Relaxed structures from a DFT study of the gas-phase ligand exchange Zn(CH3)2 + AlH3 → ZnH(CH3) + AlH2(CH3)

They can include metastable forms and fragments. Learned potentials proposed many of the starting structures.

A free molecule (1 C, 4 H and 1 Zn atoms, singlet), relaxed in ωB97X-D3(BJ):
6
pbc="F F F"
Zn -0.796 -0.916 0.257
C 0.452 0.52 -0.146
H 1.097 0.746 0.719
H -0.078 1.449 -0.416
H 1.11 0.256 -0.99
H -1.786 -2.055 0.576

The products' complex (1 Al, 2 C, 9 H and 1 Zn atoms, singlet), relaxed in ωB97X-D3(BJ):
13
pbc="F F F"
Zn 1.082 -0.254 0.364
C 2.391 -1.04 1.569
H 1.952 -1.89 2.117
H 3.258 -1.422 1.006
H 2.755 -0.309 2.307
C -2.518 0.575 -0.772
H -3.062 0.038 -1.567
H -2.993 1.564 -0.663
H -2.681 0.025 0.169
Al -0.624 0.748 -1.208
H -0.005 1.471 -2.474
H 0.268 1.285 0.19
H 0.177 -0.79 -1.037
